Relaxed structures from a DFT study of interstitial H near the interface of amorphous Al2O3 on amorphous InGaZn4O7

They can include metastable forms and reference structures, such as a clean host or a free molecule. Learned potentials proposed many of the starting structures, and made any amorphous part.

A periodic cell (Al52Ga11HIn11O155Zn44, charge -1), relaxed in r2SCAN:
274
Lattice="11 0 0 0 11 0 0 0 25.5228" pbc="T T T"
Zn 3.54 4.38 0.028
O 5.477 3.87 0.102
O 8.552 7.749 0.137
Zn 0.539 1.302 0.298
Al 10.656 4.583 0.372
Zn 2.192 7.037 0.446
Zn 5.068 8.625 0.373
Ga 6.598 0.489 0.496
Zn 10.487 7.896 0.496
O 6.977 9.721 0.559
In 7.533 5.79 0.666
O 3.188 8.882 0.755
Zn 8.574 2.274 1.428
O 2.965 5.594 1.396
O 5.971 7.19 1.382
O 3.9 1.9 1.62
O 10.365 1.529 1.832
O 7.71 3.96 2.021
O 6.818 1.359 2.085
O 10.827 4.476 2.144
O 0.873 7.601 2.066
In 7.724 8.43 2.124
In 5.655 3.197 2.277
Zn 4.439 6.503 2.381
O 8.623 6.549 2.489
Zn 1.353 5.664 2.608
Zn 2.363 8.93 2.663
O 1.666 10.718 2.823
Zn 10.725 10.876 2.84
Ga 3.026 0.973 3.009
O 9.53 9.328 2.957
Zn 0.299 2.759 3.178
O 4.842 4.872 3.324
In 8.914 4.799 3.619
Zn 10.525 7.695 3.556
O 3.782 7.911 3.599
O 6.942 9.584 3.643
O 4.388 10.982 3.749
Zn 6.317 0.612 3.83
O 2.142 2.44 3.77
O 5.454 2.484 4.388
Zn 5.231 8.984 4.43
O 1.93 5.475 4.465
Ga 8.643 10.006 4.615
O 10.155 3.336 4.699
In 3.393 3.841 4.718
O 10.286 0.149 4.798
Zn 5.729 5.775 4.823
O 0.956 8.416 4.83
O 9.935 6.34 4.994
Zn 2.611 7.29 5.084
O 7.668 0.448 5.332
O 7.551 5.025 5.259
Zn 0.972 10.335 5.382
O 6.363 7.417 5.545
Zn 4.335 0.639 5.615
In 0.342 4.809 5.771
Zn 9.442 1.62 5.869
Ga 8.14 6.869 5.894
O 8.921 8.671 5.859
O 2.494 0.302 6.138
O 4.676 4.681 6.099
In 6.466 3.265 6.169
O 5.017 9.806 6.194
In 10.781 7.961 6.601
O 1.901 3.601 6.651
O 3.312 7.731 6.824
Zn 6.638 10.825 6.89
O 5.428 1.486 7.037
Zn 1.553 1.688 6.996
O 8.217 2.477 7.134
Zn 5.4 8.161 7.212
Zn 2.981 9.651 7.31
O 0.611 6.194 7.439
O 0.84 9.554 7.398
O 10.744 1.497 7.571
O 8.731 6.847 7.723
Zn 4.708 5.139 7.974
O 6.269 4.044 8.227
Zn 2.384 6.823 8.218
O 6.765 9.625 8.401
Zn 4.257 1.211 8.548
Zn 9.729 2.893 8.495
Ga 2.014 3.86 8.514
O 5.622 6.779 8.533
Zn 0.084 10.857 8.61
Zn 7.017 2.336 8.757
Zn 7.329 5.629 8.82
O 2.61 2.154 8.933
Zn 10.278 5.727 8.915
O 3.893 10.326 8.92
In 8.368 8.505 9.082
O 3.154 5.14 9.154
O 8.825 4.482 9.343
O 0.439 4.014 9.423
O 9.553 10.129 9.68
O 5.708 1.404 9.924
O 2.407 7.732 9.866
Zn 5.724 10.242 10.047
O 8.6 2.043 10.051
O 10.469 7.137 10.249
O 1.184 10.974 10.247
O 7.555 7.107 10.418
Zn 5.554 7.307 10.381
In 2.871 9.629 10.656
Ga 8.595 0.372 10.79
In 2.153 1.714 10.975
Ga 1.11 7.263 11.042
Ga 8.458 3.684 11.072
Zn 3.501 5.13 11.176
O 4.788 8.864 11.249
O 6.638 3.903 11.344
O 7.195 10.386 11.338
Ga 5.447 2.477 11.37
Zn 0.436 4.407 11.359
Zn 10.812 9.973 11.373
O 3.762 3.218 11.64
Zn 9.012 6.952 11.697
O 3.475 0.326 11.824
O 9.633 4.94 11.841
O 4.961 6.154 11.935
O 1.206 8.806 12.047
O 1.73 5.778 12.059
O 9.795 0.4 12.184
O 0.74 2.67 12.184
Zn 6.5 5.319 12.73
O 9.406 8.619 12.681
O 8.468 2.633 12.86
Zn 4.745 7.852 12.955
Zn 7.761 9.585 12.986
O 5.646 1.612 13.118
Ga 10.187 1.967 13.111
Al 4.125 0.543 13.414
O 8.014 6.216 13.611
Zn 0.037 8.567 13.678
Zn 9.682 5.276 13.777
Zn 4.269 3.298 13.889
O 3.03 7.53 13.883
Al 2.018 6.075 13.98
Ga 7.108 2.436 14.069
Zn 1.567 2.678 14.143
O 6.341 8.311 14.109
O 2.692 4.433 14.241
O 3.198 1.664 14.309
O 6.173 4.077 14.291
O 0.256 6.652 14.261
O 4.239 9.99 14.332
O 0.182 1.255 14.442
O 10.502 3.717 14.408
O 7.221 10.627 14.587
O 1.252 9.623 14.84
Al 7.586 7.304 14.947
Al 2.875 8.925 14.929
Al 5.805 9.748 15.23
Al 0.377 10.99 15.554
O 7.798 1.893 15.724
O 9.048 7.79 15.85
Al 8.147 0.189 15.935
O 9.72 10.407 15.947
Al 5.892 4.764 16
O 4.361 5.694 15.988
O 4.559 3.25 16.084
Al 10.724 3.731 16.119
Al 2.986 4.409 16.119
O 1.877 6.022 16.053
Al 0.225 6.677 16.079
O 6.84 6.367 16.23
O 1.472 3.254 16.273
O 5.307 0.158 16.551
O 10.117 5.391 16.611
O 3.202 8.426 16.584
O 6.41 8.931 16.696
O 7.398 4.145 16.939
Al 9.741 8.944 16.943
Al 4.792 1.792 17.023
O 0.903 0.516 17.075
O 0.343 8.186 17.067
O 9.831 2.793 17.269
Al 3.47 6.496 17.344
Al 1.605 1.992 17.53
Al 7.912 2.507 17.489
Al 8.5 5.409 17.485
O 7.744 0.093 17.703
Al 6.398 7.478 17.769
Al 1.938 8.665 17.819
O 3.279 1.55 17.938
O 3.12 4.686 17.93
Al 6.081 10.286 17.966
O 6.108 2.364 18.116
O 4.985 6.598 18.408
O 7.749 6.618 18.561
O 2.398 7.184 18.605
O 9.463 9.426 18.635
O 2.257 10.036 18.846
O 1.092 2.944 18.935
Al 10.157 3.085 19.091
O 9.144 4.587 19.059
O 5.946 8.854 19.05
Al 8.939 0.131 19.21
O 8.704 1.927 19.172
Al 3.34 0.377 19.27
O 5.103 0.188 19.372
Al 2.49 4.195 19.459
Al 5.711 3.111 19.646
O 6.423 4.698 19.996
Al 5.166 5.932 20.028
Al 9.987 8.508 20.037
O 1.114 5.295 20.06
Al 8.165 5.635 20.117
O 0.716 8.419 20.116
O 10.654 0.255 20.217
O 4.005 2.989 20.177
Al 1.99 6.978 20.309
O 9.325 6.997 20.438
Al 1.172 10.15 20.397
H 7.487 2.073 20.491
Al 5.012 8.62 20.531
O 7.774 10.696 20.516
O 3.555 5.525 20.604
O 2.391 0.454 20.775
O 6.545 2.059 20.822
Al 6.142 0.283 20.892
O 10.499 3.026 20.917
O 3.284 8.322 20.947
O 5.836 7.14 21.149
Al 0.537 4.351 21.395
Al 10.728 1.42 21.639
O 9.554 9.173 21.637
O 5.284 9.932 21.644
Al 3.799 2.789 21.953
O 2.193 3.715 21.994
O 8.404 5.524 21.992
O 1.828 6.64 22.117
Al 9.033 7.28 22.17
Al 8.415 10.445 22.197
O 0.937 10.074 22.344
O 9.204 1.117 22.468
Al 3.292 5.412 22.505
Al 2.332 0.32 22.578
O 4.004 1.17 22.604
Al 2.956 8.099 22.732
O 4.686 4.117 22.758
O 6.799 0.343 22.871
O 1.045 1.645 22.886
O 10.816 4.729 22.971
O 7.631 7.949 22.959
O 4.206 6.869 23.129
Al 5.977 7.224 23.053
O 10.441 7.463 23.245
Al 8.939 4.561 23.336
O 7.531 3.363 23.352
Al 10.608 9.288 23.374
O 3.255 9.861 23.439
Al 5.064 10.531 23.361
Al 7.878 1.644 23.525
Al 0.833 6.362 23.676
Al 1.544 3.296 23.795
O 8.94 9.949 23.869
Al 6.013 4.211 23.96
O 2.254 5.085 24.03
O 6.535 5.869 24.141
O 5.754 8.868 24.069
O 1.942 7.865 24.212
O 3.041 2.745 24.59
Al 7.69 8.877 24.551
O 5.027 0.434 25.002
Al 2.098 9.58 24.999
O 9.065 4.721 25.1
O 0.279 9.516 25.071
O 7.974 1.447 25.238
O 0.403 3.152 25.168
O 2.151 0.363 25.332
O 0.328 6.139 25.415
Al 3.6 1.381 25.493

A periodic cell (Al52Ga11HIn11O155Zn44, charge -1), relaxed in r2SCAN:
274
Lattice="11 0 0 0 11 0 0 0 25.5228" pbc="T T T"
Al 3.602 1.338 0.016
Zn 3.465 4.358 0.105
O 8.543 7.729 0.124
O 5.45 3.882 0.167
Zn 0.545 1.315 0.259
Al 10.645 4.532 0.321
Zn 2.167 7.007 0.442
Zn 5.053 8.601 0.369
Ga 6.593 0.493 0.541
Zn 10.478 7.877 0.488
O 7.023 9.737 0.551
In 7.549 5.784 0.677
O 3.178 8.856 0.767
O 2.944 5.601 1.438
O 5.974 7.188 1.387
Zn 8.592 2.276 1.511
O 3.93 1.852 1.664
O 10.385 1.516 1.817
O 7.702 3.968 2.033
O 6.841 1.352 2.13
O 10.818 4.436 2.096
O 0.854 7.581 2.053
In 7.724 8.429 2.122
In 5.652 3.184 2.323
Zn 4.443 6.499 2.395
O 8.641 6.547 2.48
Zn 1.309 5.646 2.612
Zn 2.355 8.9 2.663
Zn 10.727 10.867 2.828
O 1.67 10.687 2.912
Ga 3.033 0.949 3.048
O 9.531 9.323 2.952
Zn 0.305 2.75 3.176
O 4.833 4.867 3.344
In 8.906 4.8 3.631
Zn 10.514 7.686 3.552
O 3.784 7.902 3.61
O 6.946 9.572 3.65
O 2.144 2.432 3.775
O 4.402 10.961 3.778
Zn 6.321 0.596 3.862
O 5.448 2.473 4.416
Zn 5.227 8.983 4.442
O 1.909 5.468 4.464
Ga 8.65 10.001 4.617
O 10.155 3.336 4.689
In 3.375 3.842 4.735
O 10.286 0.146 4.79
Zn 5.716 5.777 4.843
O 0.952 8.402 4.821
O 9.923 6.334 4.995
Zn 2.606 7.277 5.086
O 7.541 5.025 5.266
Zn 1 10.336 5.328
O 7.674 0.434 5.35
Zn 4.346 0.641 5.64
O 6.36 7.417 5.556
In 0.328 4.807 5.779
Zn 9.443 1.609 5.874
Ga 8.136 6.871 5.904
O 8.925 8.667 5.862
O 2.499 0.306 6.131
O 4.665 4.677 6.112
In 6.466 3.268 6.181
O 5.019 9.802 6.211
O 1.892 3.599 6.648
In 10.788 7.971 6.598
O 3.307 7.727 6.822
Zn 6.645 10.812 6.907
Zn 1.551 1.681 6.996
O 5.445 1.482 7.058
O 8.222 2.483 7.132
Zn 5.397 8.159 7.226
Zn 2.975 9.65 7.31
O 0.604 6.199 7.436
O 0.848 9.562 7.385
O 10.741 1.498 7.568
O 8.725 6.847 7.73
Zn 4.702 5.132 7.988
O 6.266 4.041 8.234
Zn 2.381 6.821 8.218
O 6.766 9.611 8.412
Zn 9.729 2.895 8.496
Ga 2.009 3.859 8.511
O 5.614 6.772 8.539
Zn 4.258 1.209 8.558
Zn 0.086 10.855 8.601
Zn 7.017 2.33 8.757
Zn 7.323 5.629 8.827
O 2.608 2.152 8.92
Zn 10.269 5.732 8.913
O 3.891 10.324 8.92
In 8.375 8.501 9.096
O 3.144 5.14 9.156
O 8.821 4.483 9.34
O 0.431 4.017 9.411
O 9.552 10.136 9.671
O 5.711 1.4 9.929
O 2.399 7.736 9.861
O 8.596 2.046 10.052
Zn 5.722 10.238 10.052
O 10.459 7.149 10.24
O 1.186 10.979 10.237
O 7.549 7.104 10.421
Zn 5.549 7.305 10.385
In 2.869 9.628 10.658
Ga 8.591 0.373 10.787
In 2.159 1.714 10.968
Ga 1.101 7.269 11.037
Ga 8.455 3.688 11.071
Zn 3.493 5.129 11.185
O 4.784 8.863 11.248
O 6.638 3.907 11.345
O 7.196 10.384 11.336
Ga 5.45 2.479 11.37
Zn 0.431 4.413 11.35
Zn 10.813 9.986 11.364
O 3.761 3.214 11.62
Zn 9.007 6.957 11.7
O 3.475 0.327 11.823
O 9.629 4.948 11.83
O 4.957 6.151 11.936
O 1.202 8.816 12.036
O 1.721 5.783 12.05
O 9.795 0.41 12.175
O 0.743 2.675 12.162
Zn 6.499 5.321 12.732
O 9.399 8.633 12.664
O 8.474 2.646 12.871
Zn 4.74 7.85 12.955
Zn 7.752 9.587 12.989
O 5.654 1.614 13.116
Ga 10.195 1.977 13.1
Al 4.128 0.551 13.412
O 8.013 6.226 13.607
Zn 0.027 8.59 13.665
Zn 9.684 5.29 13.766
Zn 4.286 3.303 13.898
O 3.021 7.541 13.867
Al 2.011 6.085 13.98
Ga 7.114 2.434 14.078
Zn 1.577 2.695 14.124
O 6.333 8.311 14.104
O 2.716 4.447 14.222
O 0.24 6.678 14.233
O 3.209 1.683 14.301
O 6.177 4.078 14.293
O 4.231 9.998 14.325
O 0.199 1.263 14.418
O 10.544 3.745 14.376
O 7.215 10.62 14.591
O 1.244 9.63 14.829
Al 7.581 7.313 14.944
Al 2.866 8.932 14.918
Al 5.79 9.751 15.229
Al 0.373 0.004 15.539
O 7.791 1.889 15.738
O 9.033 7.83 15.842
Al 8.132 0.184 15.946
O 9.719 10.429 15.944
Al 5.89 4.763 16.005
O 4.369 5.712 15.977
O 1.857 6.031 16.005
Al 0.212 6.705 16.05
O 4.586 3.261 16.114
Al 10.754 3.775 16.089
Al 2.99 4.427 16.104
O 1.492 3.266 16.247
O 6.872 6.356 16.235
O 5.315 0.163 16.542
O 10.1 5.424 16.572
O 3.193 8.429 16.571
O 6.348 8.904 16.691
O 7.38 4.141 16.947
Al 9.736 8.969 16.943
Al 4.819 1.794 17.048
O 0.906 0.524 17.056
O 0.334 8.194 17.061
O 9.852 2.844 17.215
Al 3.486 6.5 17.351
Al 1.608 1.999 17.501
Al 7.95 2.53 17.491
Al 8.487 5.418 17.454
O 7.731 0.022 17.699
Al 6.4 7.473 17.778
Al 1.931 8.663 17.805
O 3.278 1.538 17.912
O 3.09 4.722 17.898
Al 6.067 10.265 17.962
O 6.148 2.327 18.168
O 5.005 6.571 18.409
O 7.756 6.617 18.564
O 2.416 7.2 18.603
O 9.466 9.426 18.645
O 2.224 10.035 18.832
O 1.086 2.938 18.907
O 9.147 4.58 19.027
O 8.765 1.909 19.079
Al 10.177 3.082 19.058
O 5.966 8.841 19.065
Al 8.923 0.141 19.203
Al 3.32 0.36 19.238
O 5.082 0.165 19.341
Al 2.507 4.181 19.434
Al 5.712 3.089 19.671
O 6.438 4.678 20.032
O 1.141 5.287 20.039
Al 5.183 5.933 20.043
Al 10.002 8.482 20.019
O 3.927 3.075 20.06
Al 8.182 5.622 20.09
O 0.726 8.405 20.131
O 10.659 0.245 20.235
Al 2.026 6.961 20.309
O 9.355 6.962 20.438
Al 1.172 10.139 20.403
O 7.737 10.816 20.526
O 3.569 5.562 20.61
Al 5.029 8.643 20.551
O 2.424 0.423 20.778
Al 6.091 0.364 20.879
O 10.504 3.031 20.911
O 3.305 8.325 20.965
O 5.937 2.126 21.152
O 5.85 7.153 21.162
Al 0.592 4.331 21.376
Al 10.739 1.424 21.63
O 9.498 9.159 21.595
O 5.292 9.976 21.649
Al 4.158 2.649 21.817
O 2.218 3.718 22.001
O 8.35 5.513 21.979
O 1.834 6.63 22.117
Al 9.021 7.304 22.148
Al 8.397 10.446 22.17
H 7.094 3.176 22.252
O 0.924 10.063 22.349
O 9.228 1.116 22.494
Al 3.27 5.337 22.485
Al 2.329 0.308 22.58
O 3.955 1.137 22.72
Al 2.969 8.054 22.743
O 4.701 4.085 22.766
O 1.053 1.623 22.882
O 10.812 4.802 22.907
O 6.829 0.295 22.955
O 7.626 7.932 22.973
O 4.211 6.81 23.139
Al 5.971 7.209 23.057
O 7.443 3.277 23.18
O 10.429 7.472 23.23
Al 9.038 4.626 23.28
Al 10.611 9.288 23.379
Al 5.048 10.53 23.378
O 3.247 9.82 23.457
Al 7.936 1.519 23.599
Al 0.829 6.351 23.656
Al 1.636 3.243 23.755
O 8.946 9.953 23.855
Al 5.892 4.257 24.049
O 2.253 5.063 24.047
O 5.745 8.846 24.08
O 6.55 5.848 24.155
O 1.935 7.834 24.222
Al 7.688 8.879 24.544
O 3.041 2.731 24.703
O 5.031 0.398 25.049
O 9.023 4.612 25.035
Al 2.097 9.555 25
O 0.395 3.132 25.076
O 0.276 9.497 25.075
O 7.934 1.549 25.296
O 2.149 0.33 25.376
O 0.276 6.109 25.385

A periodic cell (Al52Ga11HIn11O155Zn44, charge +1), relaxed in HSE06:
274
Lattice="11 0 0 0 11 0 0 0 25.5228" pbc="T T T"
Al 3.63 1.354 0.043
Zn 3.582 4.399 0.051
Zn 0.572 1.359 0.22
O 5.534 3.904 0.165
O 8.575 7.774 0.156
Al 10.699 4.601 0.331
Zn 2.235 6.992 0.367
Zn 10.524 7.926 0.449
Zn 5.093 8.632 0.362
Ga 6.644 0.5 0.496
O 7.004 9.733 0.552
In 7.579 5.827 0.675
O 3.203 8.852 0.757
Zn 8.625 2.288 1.417
O 3.001 5.626 1.419
O 6.013 7.208 1.403
O 3.97 1.868 1.693
O 10.44 1.56 1.835
O 6.874 1.362 2.095
O 7.785 3.972 2.063
O 10.883 4.491 2.111
O 0.876 7.615 2.087
In 7.755 8.458 2.1
In 5.734 3.203 2.271
Zn 4.469 6.532 2.379
O 8.641 6.581 2.529
Zn 1.374 5.711 2.578
Zn 2.379 8.919 2.616
Zn 10.742 10.902 2.821
O 9.546 9.362 2.938
O 1.695 10.699 3.014
Ga 3.063 0.97 3.055
Zn 0.344 2.807 3.159
O 4.883 4.883 3.304
In 8.948 4.832 3.637
Zn 10.513 7.716 3.554
O 3.801 7.922 3.617
O 6.961 9.582 3.623
O 4.412 0.023 3.844
O 2.191 2.462 3.793
Zn 6.317 0.647 3.853
O 5.558 2.548 4.362
O 1.971 5.47 4.448
Zn 5.293 8.949 4.443
In 3.451 3.868 4.634
Ga 8.64 10.003 4.586
O 10.22 3.404 4.686
O 10.275 0.154 4.793
Zn 5.763 5.724 4.836
O 0.931 8.381 4.873
O 9.977 6.306 5.009
Zn 2.619 7.322 5.082
O 7.589 5.029 5.281
Zn 0.985 10.313 5.289
O 7.671 0.414 5.354
O 6.346 7.376 5.564
Zn 4.268 0.483 5.728
In 0.398 4.834 5.738
O 8.932 8.617 5.761
Zn 9.418 1.538 5.937
Ga 8.121 6.865 5.907
O 4.649 4.644 6.087
O 2.42 0.24 6.221
In 6.453 3.228 6.183
O 5.079 9.745 6.204
In 10.737 7.924 6.604
O 1.811 3.593 6.693
O 3.249 7.73 6.858
Zn 6.632 10.802 6.912
O 5.381 1.461 7.032
Zn 1.521 1.674 7.043
O 8.19 2.457 7.139
Zn 5.331 8.132 7.236
O 0.567 6.158 7.431
O 0.736 9.491 7.451
Zn 2.79 9.593 7.451
O 10.706 1.47 7.605
O 8.748 6.917 7.727
Zn 4.692 5.12 7.975
O 6.261 4.043 8.195
Zn 2.334 6.79 8.248
Zn 9.698 2.857 8.543
Ga 1.976 3.839 8.546
O 5.609 6.76 8.546
O 6.77 9.648 8.453
Zn 4.231 1.181 8.579
Zn 0.045 10.829 8.656
Zn 6.984 2.354 8.794
Zn 7.316 5.628 8.841
O 2.565 2.128 8.929
O 3.841 10.3 8.94
Zn 10.262 5.716 8.97
O 3.128 5.123 9.13
In 8.33 8.514 9.144
O 8.798 4.468 9.347
O 0.408 4.008 9.451
O 9.521 10.113 9.714
O 5.676 1.401 9.941
O 2.364 7.741 9.872
O 8.559 2.032 10.064
Zn 5.709 10.243 10.094
O 10.466 7.112 10.291
O 1.175 10.959 10.268
O 7.548 7.09 10.424
Zn 5.537 7.287 10.405
In 2.856 9.612 10.705
Ga 8.578 0.371 10.825
In 2.135 1.688 11
Ga 8.424 3.667 11.098
Ga 1.104 7.255 11.081
Zn 3.477 5.108 11.226
O 4.772 8.85 11.263
Ga 5.397 2.47 11.392
O 6.603 3.886 11.354
Zn 0.417 4.389 11.407
Zn 10.796 9.963 11.417
O 7.191 10.379 11.369
O 3.702 3.184 11.56
Zn 8.999 6.941 11.734
O 3.451 0.307 11.863
O 9.604 4.91 11.858
O 4.945 6.149 11.949
O 1.719 5.763 12.071
O 1.202 8.8 12.07
O 9.796 0.413 12.186
O 0.734 2.65 12.212
O 9.414 8.618 12.697
O 8.441 2.601 12.846
Zn 6.469 5.296 12.761
Zn 4.743 7.849 12.992
Zn 7.773 9.586 13.02
O 5.609 1.627 13.133
Ga 10.172 1.964 13.149
Al 4.113 0.523 13.449
O 7.995 6.206 13.621
Zn 0.046 8.537 13.712
Zn 9.661 5.241 13.803
O 3.017 7.522 13.903
Zn 4.277 3.258 14.045
Al 2.008 6.062 14.044
Ga 7.094 2.433 14.065
Zn 1.56 2.64 14.182
O 6.355 8.315 14.152
O 6.161 4.07 14.327
O 2.684 4.407 14.264
O 0.221 6.61 14.257
O 3.195 1.637 14.355
O 4.253 9.979 14.382
O 0.171 1.214 14.457
O 10.405 3.644 14.451
O 7.232 10.65 14.596
O 1.254 9.598 14.885
Al 7.593 7.284 14.972
Al 2.879 8.904 14.969
Al 5.841 9.756 15.268
Al 0.367 10.964 15.585
O 7.8 1.904 15.707
Al 8.161 0.201 15.948
O 9.097 7.708 15.861
Al 5.872 4.781 16.036
O 4.333 5.688 16.004
O 1.83 6.014 16.026
O 9.703 10.359 15.958
Al 0.162 6.649 16.083
O 4.573 3.249 16.154
Al 10.668 3.658 16.157
Al 2.934 4.434 16.155
O 1.431 3.239 16.282
O 6.806 6.388 16.253
O 5.379 0.17 16.582
O 10.102 5.325 16.64
O 3.207 8.398 16.616
O 6.553 8.987 16.737
O 7.382 4.152 16.961
Al 9.729 8.902 16.957
O 0.85 0.536 17.1
Al 4.809 1.782 17.079
O 0.326 8.147 17.096
O 9.768 2.743 17.363
Al 3.496 6.498 17.388
Al 1.608 1.983 17.542
Al 7.867 2.499 17.454
Al 8.507 5.382 17.536
O 7.829 0.25 17.747
Al 6.431 7.499 17.799
Al 1.921 8.629 17.837
O 3.274 1.513 17.929
O 3.082 4.716 17.939
Al 6.143 10.316 18.011
O 6.14 2.35 18.189
O 5.012 6.614 18.426
O 7.772 6.616 18.579
O 2.41 7.176 18.632
O 9.426 9.4 18.648
O 2.226 10.025 18.829
O 1.09 2.961 18.917
Al 10.259 3.178 19.135
O 9.145 4.589 19.107
O 5.994 8.866 19.069
Al 8.992 0.093 19.25
Al 3.337 0.329 19.246
O 5.1 0.167 19.346
O 8.731 1.992 19.338
Al 2.507 4.206 19.495
Al 5.674 3.13 19.682
O 6.424 4.703 20.017
Al 9.998 8.483 20.043
O 3.915 3.098 20.107
O 1.119 5.289 20.076
Al 5.176 5.957 20.055
O 0.723 8.422 20.131
O 10.654 0.277 20.195
H 8.296 2.153 20.184
Al 8.159 5.649 20.155
Al 2.027 6.959 20.335
Al 1.174 10.149 20.396
O 9.35 6.979 20.465
O 7.748 10.855 20.524
O 3.565 5.576 20.626
Al 5.044 8.65 20.555
O 2.421 0.433 20.764
Al 6.09 0.368 20.908
O 10.557 3.035 20.955
O 3.314 8.336 20.968
O 5.944 2.117 21.106
O 5.862 7.166 21.167
Al 0.581 4.383 21.458
O 9.492 9.202 21.594
Al 10.785 1.414 21.673
O 5.301 9.977 21.657
Al 4.278 2.652 21.845
O 8.35 5.56 22.018
O 2.194 3.779 22.051
O 1.838 6.64 22.133
Al 9.028 7.307 22.181
Al 8.398 10.49 22.201
O 0.892 10.145 22.319
O 9.229 1.145 22.468
Al 3.289 5.339 22.512
Al 2.354 0.337 22.56
O 3.985 1.144 22.712
Al 2.99 8.066 22.741
O 4.729 4.093 22.811
O 6.834 0.351 22.933
O 1.091 1.639 22.926
O 10.768 4.849 22.964
O 7.635 7.953 22.994
O 4.224 6.828 23.144
Al 5.985 7.221 23.071
O 10.444 7.524 23.242
O 7.566 3.384 23.392
Al 8.941 4.616 23.352
Al 10.614 9.331 23.367
Al 5.06 10.557 23.379
Al 7.913 1.664 23.541
O 3.235 9.864 23.454
Al 0.82 6.38 23.653
Al 1.673 3.278 23.783
O 8.957 9.969 23.861
Al 6.052 4.228 24.004
O 2.286 5.102 24.088
O 5.748 8.876 24.071
O 6.559 5.887 24.198
O 1.945 7.881 24.202
Al 7.708 8.896 24.545
O 3.055 2.742 24.742
Al 2.12 9.585 24.996
O 5.053 0.423 25.055
O 0.415 3.18 25.095
O 9.08 4.75 25.127
O 0.301 9.551 25.061
O 8.022 1.463 25.256
O 0.343 6.175 25.409
O 2.181 0.337 25.481
